Relaxed surfaces of Co3Ni4H3 (R-3m)

Miller indices refer to the conventional cell with roughly a = 2.5 Å, c = 43.5 Å. A slab's termination, or an adsorbate's site, needn't be the most stable one. Unless it was free, the lattice is the bulk crystal's, which may come from another functional.

A (0001) slab (6 Co, 6 H and 8 Ni atoms, net moment 8 μB), relaxed in r2SCAN with the first 8 atoms held:
20
Lattice="2.5227 0 0 0 4.3695 0 0 0 28.6528" pbc="T T F"
Ni 0 1.456 12.422
Ni 1.261 3.641 12.422
Co 1.261 0.728 14.4
Co 0 2.913 14.4
H 0 1.456 15.491
H 1.261 3.641 15.491
Co 0 0 16.583
Co 1.261 2.185 16.583
H 0 0.025 7.189
Co 1.261 0.71 8.156
Co 0 2.896 8.173
H 0 1.432 9.314
H 1.261 3.668 9.442
Ni 1.261 2.185 10.388
Ni 0 4.368 10.412
Ni 0 1.462 18.56
Ni 1.261 3.646 18.559
Ni 0 2.925 20.547
Ni 1.261 0.73 20.574
H 0 1.412 21.413

A (0001) slab (3 Co, 3 H and 4 Ni atoms, net moment 3.5 μB), relaxed in r2SCAN with the first 4 atoms held:
10
Lattice="2.5227 0 0 -1.2614 2.1847 0 0 0 27.4877" pbc="T T F"
Ni 1.261 0.728 11.257
Co 0 0 13.235
H 1.261 0.728 14.326
Co 0 1.456 15.418
Co 0 0 7.007
H 1.261 0.728 8.229
Ni 0 1.456 9.228
Ni 1.261 0.728 17.393
Ni 0 0 19.438
H 1.261 0.728 20.241
